Relaxed structures: Fm-3m CsF(100) on Pm-3m SrTiO3(100)

4 cells of CsF(100) on 5 of SrTiO3(100), with [01-1] along [012]; the film is strained by +3.7% and +3.7% in the plane and −1.4% along its normal. The learned potential PET-MAD placed the film on the substrate, for up to three pairs of terminations. DFT then relaxed up to 6 Å on each side of the interface, with the rest of the substrate held and the rest of the film rigid, and the same atoms of each slab alone.

The interface (28 Cs, 28 F, 75 O, 25 Sr and 25 Ti atoms), relaxed in r2SCAN+rVV10:
181
Lattice="3.902 7.804 0 -7.804 3.902 0 0 0 51.84" pbc="T T F"
O -1.954 1.948 6.794
O -5.856 5.85 6.794
O -1.954 5.85 6.794
O 1.948 5.85 6.794
O -1.954 9.752 6.794
Sr -7.8 3.904 7.003
Sr -3.898 3.904 7.003
Sr 0.004 3.904 7.003
Sr -3.898 7.806 7.003
Sr 0.004 7.806 7.003
O -0.001 1.949 8.74
Ti -1.95 1.952 8.695
O -5.854 3.9 8.739
O -1.952 3.9 8.739
O 1.95 3.9 8.739
Ti -5.852 5.854 8.695
O -3.903 5.851 8.74
Ti -1.95 5.854 8.695
O -0.001 5.851 8.74
Ti 1.952 5.854 8.695
O -1.952 7.802 8.739
O 1.95 7.802 8.739
O -3.903 9.753 8.74
Ti -1.95 9.756 8.695
O -0.001 9.753 8.74
O -1.952 1.949 10.706
Sr -7.802 3.903 10.748
Sr -3.9 3.903 10.748
Sr 0.002 3.903 10.748
O -5.854 5.851 10.706
O -1.952 5.851 10.706
O 1.95 5.851 10.706
Sr -3.9 7.805 10.748
Sr 0.002 7.805 10.748
O -1.952 9.753 10.706
O -3.902 1.951 12.641
Ti -1.951 1.951 12.641
O 0 1.951 12.641
O -5.853 3.902 12.641
O -1.951 3.902 12.641
O 1.951 3.902 12.641
Ti -5.853 5.853 12.641
O -3.902 5.853 12.641
Ti -1.951 5.853 12.641
O 0 5.853 12.641
Ti 1.951 5.853 12.641
O -1.951 7.804 12.641
O 1.951 7.804 12.641
O -3.902 9.755 12.641
Ti -1.951 9.755 12.641
Sr 0 0 14.592
O -1.951 1.951 14.592
Sr -3.902 3.902 14.592
Sr 0 3.902 14.592
O -5.853 5.853 14.592
O -1.951 5.853 14.592
O 1.951 5.853 14.592
Sr -3.902 7.804 14.592
Sr 0 7.804 14.592
O -1.951 9.755 14.592
O -3.902 1.951 16.543
Ti -1.951 1.951 16.543
O 0 1.951 16.543
O -5.853 3.902 16.543
O -1.951 3.902 16.543
O 1.951 3.902 16.543
Ti -5.853 5.853 16.543
O -3.902 5.853 16.543
Ti -1.951 5.853 16.543
O 0 5.853 16.543
Ti 1.951 5.853 16.543
O -1.951 7.804 16.543
O 1.951 7.804 16.543
O -3.902 9.755 16.543
Ti -1.951 9.755 16.543
Sr 0 0 18.494
O -1.951 1.951 18.494
Sr -3.902 3.902 18.494
Sr 0 3.902 18.494
O -5.853 5.853 18.494
O -1.951 5.853 18.494
O 1.951 5.853 18.494
Sr -3.902 7.804 18.494
Sr 0 7.804 18.494
O -1.951 9.755 18.494
O 0.005 1.939 20.427
Ti -1.979 1.972 20.396
O -5.837 3.895 20.387
O -1.943 3.89 20.446
Ti -5.885 5.869 20.397
O 1.97 7.796 20.448
O -3.877 9.743 20.45
O 0.017 9.744 20.41
Ti -1.97 9.781 20.397
O -3.9 5.845 20.453
O 0.012 5.843 20.45
Ti -1.977 5.881 20.479
Ti 1.925 5.867 20.477
O -5.842 7.783 20.452
O -1.933 7.807 20.463
O -1.962 1.935 22.383
O -5.875 5.757 22.376
O -1.938 5.837 22.411
O 1.982 5.832 22.407
O -1.879 9.839 22.377
Sr -3.879 3.963 22.46
Sr -0.03 3.986 22.489
Sr -3.936 7.833 22.501
Sr -0.016 7.767 22.485
Sr 3.831 7.778 22.462
Ti -1.998 2 24.185
Ti -5.944 5.861 24.174
Ti -1.959 9.831 24.18
O 0 1.905 24.336
O -3.883 5.845 24.301
O 0.048 5.831 24.308
O -5.853 7.709 24.304
O -1.907 7.815 24.292
O -3.818 9.731 24.291
O -1.924 3.85 24.352
O -5.791 3.885 24.448
Ti 1.899 5.892 24.404
Ti -2.042 5.956 24.399
O 1.976 7.766 24.361
O 0.042 9.695 24.373
F 1.961 5.682 26.346
F -1.925 5.99 26.349
Cs -0.201 3.781 26.908
Cs 0.232 7.916 26.954
Cs -4.519 5.36 27.353
Cs -3.289 10.213 27.386
F 0.489 1.231 27.679
F -4.403 2.647 27.696
F -0.939 4 30.273
Cs 1.922 4.855 30.325
F -4.762 5.928 30.31
Cs -1.931 6.839 30.327
F 0.937 7.697 30.256
F -3.053 9.659 30.324
Cs -0.066 1.024 30.355
Cs -3.809 2.872 30.36
F 0.001 0.968 33.233
F -3.901 2.919 33.233
Cs -0.974 3.894 33.233
F 1.952 4.87 33.233
Cs -4.876 5.845 33.233
F -1.95 6.821 33.233
Cs 0.977 7.796 33.233
Cs -2.925 9.747 33.233
Cs 0.001 0.968 36.168
Cs -3.901 2.919 36.168
F -0.974 3.894 36.168
Cs 1.952 4.87 36.168
F -4.876 5.845 36.168
Cs -1.95 6.821 36.168
F 0.977 7.796 36.168
F -2.925 9.747 36.168
F 0.001 0.968 39.103
F -3.901 2.919 39.103
Cs -0.974 3.894 39.103
F 1.952 4.87 39.103
Cs -4.876 5.845 39.103
F -1.95 6.821 39.103
Cs 0.977 7.796 39.103
Cs -2.925 9.747 39.103
Cs 0.011 0.977 42.046
Cs -3.891 2.928 42.046
Cs 1.962 4.879 42.046
Cs -1.94 6.83 42.046
F -0.985 3.894 42.097
F -4.887 5.846 42.097
F 0.966 7.796 42.097
F -2.936 9.747 42.097
F -0.004 0.965 44.913
F -3.906 2.916 44.913
F 1.947 4.867 44.913
F -1.955 6.818 44.913
Cs -0.976 3.895 45.001
Cs -4.878 5.846 45.001
Cs 0.975 7.797 45.001
Cs -2.927 9.748 45.001

The strained slab of Fm-3m CsF(100) alone (28 Cs and 28 F atoms), relaxed in r2SCAN+rVV10:
56
Lattice="3.902 7.804 0 -7.804 3.902 0 0 0 30.72" pbc="T T F"
Cs -0.973 3.901 6.514
Cs -4.878 5.86 6.512
Cs 0.992 7.801 6.517
Cs -2.906 9.756 6.517
F 0.005 0.976 6.6
F -3.899 2.931 6.601
F 1.953 4.882 6.601
F -1.948 6.831 6.6
F -0.988 3.889 9.424
F -4.895 5.839 9.421
F 0.97 7.793 9.417
F -2.932 9.738 9.429
Cs -0.004 0.96 9.477
Cs -3.902 2.911 9.476
Cs 1.959 4.867 9.478
Cs -1.951 6.806 9.476
F 0.013 0.968 12.44
F -3.889 2.919 12.44
Cs -0.963 3.894 12.44
F 1.964 4.87 12.44
Cs -4.864 5.845 12.44
F -1.938 6.821 12.44
Cs 0.988 7.796 12.44
Cs -2.914 9.747 12.44
Cs 0.013 0.968 15.375
Cs -3.889 2.919 15.375
F -0.963 3.894 15.375
Cs 1.964 4.87 15.375
F -4.864 5.845 15.375
Cs -1.938 6.821 15.375
F 0.988 7.796 15.375
F -2.914 9.747 15.375
F 0.013 0.968 18.31
F -3.889 2.919 18.31
Cs -0.963 3.894 18.31
F 1.964 4.87 18.31
Cs -4.864 5.845 18.31
F -1.938 6.821 18.31
Cs 0.988 7.796 18.31
Cs -2.914 9.747 18.31
Cs 0.022 0.977 21.253
Cs -3.88 2.928 21.253
F -0.973 3.895 21.304
Cs 1.973 4.879 21.253
F -4.875 5.846 21.304
Cs -1.929 6.83 21.253
F 0.978 7.797 21.304
F -2.924 9.747 21.304
F 0.007 0.965 24.12
F -3.895 2.916 24.12
F 1.958 4.867 24.12
F -1.944 6.818 24.12
Cs -0.965 3.895 24.208
Cs -4.867 5.846 24.208
Cs 0.986 7.797 24.208
Cs -2.916 9.748 24.208

The interface (28 Cs, 28 F, 75 O, 25 Sr and 25 Ti atoms), relaxed in r2SCAN+rVV10:
181
Lattice="3.902 7.804 0 -7.804 3.902 0 0 0 51.2" pbc="T T F"
O -3.856 1.98 6.549
O 0.046 1.979 6.549
O -5.815 3.937 6.543
O -1.913 3.937 6.543
O -3.856 5.881 6.549
O 0.046 5.881 6.549
O -5.815 7.839 6.543
O -1.913 7.839 6.543
O 1.989 7.839 6.543
O -3.856 9.783 6.549
Ti -2.012 1.904 6.637
Ti -5.914 5.806 6.637
Ti -2.012 5.806 6.637
Ti 1.89 5.806 6.637
Ti -2.012 9.708 6.637
Sr -3.937 3.886 8.377
Sr -0.035 3.886 8.377
Sr -3.937 7.787 8.377
Sr -0.035 7.787 8.377
Sr 3.867 7.787 8.377
O -1.932 1.957 8.477
O -5.834 5.859 8.477
O -1.932 5.859 8.477
O 1.97 5.859 8.477
O -1.932 9.761 8.477
Ti -1.994 1.948 10.445
O -3.88 1.952 10.428
O 0.022 1.952 10.428
O -5.825 3.902 10.428
O -1.923 3.902 10.428
Ti -5.896 5.85 10.445
Ti -1.994 5.85 10.445
Ti 1.908 5.85 10.445
O -3.88 5.854 10.428
O 0.022 5.854 10.428
O -5.825 7.804 10.428
O -1.923 7.804 10.428
O 1.979 7.804 10.428
O -3.88 9.756 10.428
Ti -1.994 9.752 10.445
Sr 0 0 12.367
O -1.951 1.951 12.367
Sr -3.902 3.902 12.367
Sr 0 3.902 12.367
O -5.853 5.853 12.367
O -1.951 5.853 12.367
O 1.951 5.853 12.367
Sr -3.902 7.804 12.367
Sr 0 7.804 12.367
O -1.951 9.755 12.367
O -3.902 1.951 14.318
Ti -1.951 1.951 14.318
O 0 1.951 14.318
O -5.853 3.902 14.318
O -1.951 3.902 14.318
O 1.951 3.902 14.318
Ti -5.853 5.853 14.318
O -3.902 5.853 14.318
Ti -1.951 5.853 14.318
O 0 5.853 14.318
Ti 1.951 5.853 14.318
O -1.951 7.804 14.318
O 1.951 7.804 14.318
O -3.902 9.755 14.318
Ti -1.951 9.755 14.318
Sr 0 0 16.269
O -1.951 1.951 16.269
Sr -3.902 3.902 16.269
Sr 0 3.902 16.269
O -5.853 5.853 16.269
O -1.951 5.853 16.269
O 1.951 5.853 16.269
Sr -3.902 7.804 16.269
Sr 0 7.804 16.269
O -1.951 9.755 16.269
O -3.902 1.951 18.22
Ti -1.951 1.951 18.22
O 0 1.951 18.22
O -5.853 3.902 18.22
O -1.951 3.902 18.22
O 1.951 3.902 18.22
Ti -5.853 5.853 18.22
O -3.902 5.853 18.22
Ti -1.951 5.853 18.22
O 0 5.853 18.22
Ti 1.951 5.853 18.22
O -1.951 7.804 18.22
O 1.951 7.804 18.22
O -3.902 9.755 18.22
Ti -1.951 9.755 18.22
Sr -7.8 3.903 20.105
Sr -3.908 3.916 20.125
Sr 0.003 3.897 20.132
Sr -3.899 7.803 20.133
Sr -0.003 7.796 20.131
O -1.971 1.96 20.16
O 1.935 5.827 20.169
O -5.841 5.884 20.155
O -1.941 5.859 20.179
O -1.934 9.731 20.156
O -5.853 3.908 22.035
O -3.904 1.957 22.135
Ti -1.976 1.958 22.133
O -0.012 1.959 22.073
O -1.965 3.898 22.14
O -3.901 5.869 22.139
O 1.937 7.795 22.08
O -3.896 9.747 22.076
Ti -1.94 9.766 22.148
O 0.008 5.832 22.169
Ti 1.944 5.828 22.163
Ti -5.836 5.862 22.169
Ti -1.944 5.854 22.185
O -5.852 7.8 22.172
O -1.933 7.811 22.168
Sr -0.034 0.027 23.682
Sr -0.04 3.805 23.93
Sr -3.924 3.938 23.911
Sr 0.033 7.775 23.935
Sr -3.828 7.863 23.941
O -1.924 1.89 24.078
O -5.917 5.751 24.066
O -1.962 5.841 24.093
O 2.052 5.889 24.099
O -1.985 9.878 24.069
F -0.174 3.624 26.434
F -3.929 3.929 26.449
F 0.215 7.49 26.395
F -3.411 8.261 26.437
Cs -2.537 10.938 26.673
Cs -2.19 1.848 26.934
Cs 1.88 5.228 26.914
Cs -2 5.923 26.949
F -7.333 4 29.741
Cs -0.307 3.193 29.83
Cs -4.42 4.929 29.763
Cs -2.499 8.789 29.802
F -3.422 2.16 29.895
F -5.365 8.08 29.911
F -1.424 5.975 29.959
Cs 1.401 7.167 29.969
Cs -3.406 2.112 32.768
F -0.48 3.088 32.768
Cs -7.308 4.064 32.768
F -4.382 5.039 32.768
Cs -1.455 6.014 32.768
F 1.471 6.99 32.768
Cs -5.357 7.965 32.768
F -2.431 8.941 32.768
F -3.406 2.112 35.703
Cs -0.48 3.088 35.703
F -7.308 4.064 35.703
Cs -4.382 5.039 35.703
F -1.455 6.014 35.703
Cs 1.471 6.99 35.703
F -5.357 7.965 35.703
Cs -2.431 8.941 35.703
Cs -3.406 2.112 38.638
F -0.48 3.088 38.638
Cs -7.308 4.064 38.638
F -4.382 5.039 38.638
Cs -1.455 6.014 38.638
F 1.471 6.99 38.638
Cs -5.357 7.965 38.638
F -2.431 8.941 38.638
F -3.417 2.113 41.633
Cs -0.471 3.097 41.582
F -7.319 4.064 41.633
Cs -4.373 5.048 41.582
F -1.466 6.015 41.633
Cs 1.48 6.999 41.582
F -5.368 7.966 41.633
Cs -2.422 8.95 41.582
F -0.486 3.085 44.448
F -4.388 5.036 44.448
F 1.465 6.987 44.448
F -2.437 8.938 44.448
Cs -3.408 2.113 44.536
Cs -7.311 4.064 44.536
Cs -1.458 6.015 44.536
Cs -5.359 7.966 44.536
